Relaxed structures: Fm-3m TiN(100) on Pnma SrZrO3(010)

4 cells of TiN(100) on 1 of SrZrO3(010), with [01-1] along [001]; the film is strained by −2.7% and −3.4% in the plane and +1.2% along its normal. The learned potential PET-MAD placed the film on the substrate, for up to three pairs of terminations. DFT then relaxed up to 6 Å on each side of the interface, with the rest of the substrate held and the rest of the film rigid, and the same atoms of each slab alone.

The strained slab of Fm-3m TiN(100) alone (24 N and 24 Ti atoms), relaxed in r2SCAN+rVV10:
48
Lattice="5.782 0 0 0 5.8258 0 0 0 24" pbc="T T F"
N 0.001 0.022 6.585
N 2.892 0.022 6.585
N 0.001 2.935 6.585
N 2.892 2.935 6.585
Ti 1.447 1.478 6.784
Ti 4.338 1.478 6.784
Ti 1.447 4.391 6.784
Ti 4.338 4.391 6.784
Ti 0.001 0.022 8.823
Ti 2.892 0.022 8.823
N 1.447 1.478 8.776
N 4.338 1.478 8.776
Ti 0.001 2.935 8.824
Ti 2.892 2.935 8.823
N 1.447 4.391 8.776
N 4.338 4.391 8.776
Ti 1.447 1.478 10.881
Ti 4.338 1.478 10.881
Ti 1.447 4.391 10.881
Ti 4.338 4.391 10.881
N 0.001 0.022 10.958
N 2.892 0.022 10.958
N 0.001 2.935 10.958
N 2.892 2.935 10.958
Ti 0.001 0.022 13.087
Ti 2.892 0.022 13.087
N 1.447 1.478 13.056
N 4.338 1.478 13.056
Ti 0.001 2.935 13.087
Ti 2.892 2.935 13.087
N 1.447 4.39 13.056
N 4.338 4.39 13.056
N 0 0.02 15.207
N 2.891 0.02 15.207
Ti 1.444 1.477 15.184
Ti 4.335 1.477 15.184
N 0 2.933 15.207
N 2.891 2.933 15.207
Ti 1.444 4.39 15.184
Ti 4.335 4.39 15.184
Ti 0 0.02 17.217
Ti 2.891 0.02 17.217
Ti 0 2.933 17.217
Ti 2.891 2.933 17.217
N 1.446 1.478 17.434
N 4.337 1.478 17.434
N 1.446 4.391 17.434
N 4.337 4.391 17.434

The interface (24 N, 30 O, 10 Sr, 24 Ti and 10 Zr atoms), relaxed in r2SCAN+rVV10:
98
Lattice="5.782 0 0 0 5.8258 0 0 0 44.8" pbc="T T F"
O 4.189 1.306 6.531
O 4.484 4.22 6.526
Zr 5.714 0.023 6.804
Zr 2.957 2.938 6.804
O 1.35 1.535 7.027
O 1.542 4.449 7.028
Sr 2.829 0.134 8.647
Sr 0.061 3.045 8.646
O 3.302 2.832 8.757
O 5.373 5.742 8.757
O 1.225 1.672 10.484
O 1.665 4.585 10.485
Zr 2.884 2.901 10.815
Zr 0.005 5.813 10.816
O 4.118 1.238 11.114
O 4.555 4.151 11.114
O 0.42 0.107 12.852
Sr 5.746 2.735 12.852
O 2.47 3.02 12.852
Sr 2.927 5.648 12.852
O 4.118 1.238 14.59
O 4.555 4.151 14.59
Zr 0 0 14.903
Zr 2.891 2.913 14.903
O 1.227 1.675 15.216
O 1.664 4.588 15.216
Sr 2.855 0.178 16.954
O 3.312 2.806 16.954
Sr 0.036 3.091 16.954
O 5.361 5.718 16.954
O 1.227 1.675 18.692
O 1.664 4.588 18.692
Zr 0 0 19.005
Zr 2.891 2.913 19.005
O 4.118 1.238 19.318
O 4.555 4.151 19.318
Sr 5.761 2.738 21.037
Sr 2.912 5.651 21.037
O 0.394 0.096 21.051
O 2.498 3.008 21.051
O 4.09 1.206 22.87
O 4.585 4.119 22.87
Zr 0.021 0.016 23.132
Zr 2.87 2.93 23.132
O 1.174 1.725 23.312
O 1.719 4.638 23.31
Sr 2.957 0.219 24.939
Sr 5.713 3.13 24.938
O 3.116 2.742 25.182
O 5.562 5.654 25.183
N 1.461 1.206 27.395
Ti 2.916 2.687 27.376
N 1.439 4.119 27.396
Ti 5.765 5.6 27.373
N 4.33 1.208 27.466
N 4.352 4.12 27.465
Ti 0.014 2.646 27.749
Ti 2.886 5.559 27.749
N 2.894 2.666 29.588
N 0.006 5.579 29.588
Ti 1.454 1.208 29.664
Ti 4.336 1.207 29.665
N 0.006 2.661 29.678
Ti 1.445 4.121 29.664
Ti 4.345 4.12 29.665
N 2.894 5.574 29.678
Ti 0.005 2.664 31.743
Ti 2.895 5.577 31.743
N 1.45 1.208 31.801
N 4.341 1.208 31.805
Ti 2.896 2.665 31.758
N 1.45 4.121 31.801
N 4.341 4.121 31.805
Ti 0.004 5.578 31.759
Ti 1.45 1.209 33.939
Ti 4.341 1.209 33.939
N 0.005 2.664 33.908
N 2.896 2.664 33.908
Ti 1.45 4.122 33.939
Ti 4.341 4.122 33.939
N 0.005 5.577 33.908
N 2.896 5.577 33.908
Ti 0.001 2.663 36.036
Ti 2.892 2.663 36.036
Ti 0.001 5.576 36.036
Ti 2.892 5.576 36.036
N 1.449 1.206 36.059
N 4.34 1.206 36.059
N 1.449 4.119 36.059
N 4.34 4.119 36.059
Ti 1.449 1.206 38.069
Ti 4.34 1.206 38.069
Ti 1.449 4.119 38.069
Ti 4.34 4.119 38.069
N 0.004 2.664 38.286
N 2.895 2.664 38.286
N 0.004 5.577 38.286
N 2.895 5.577 38.286
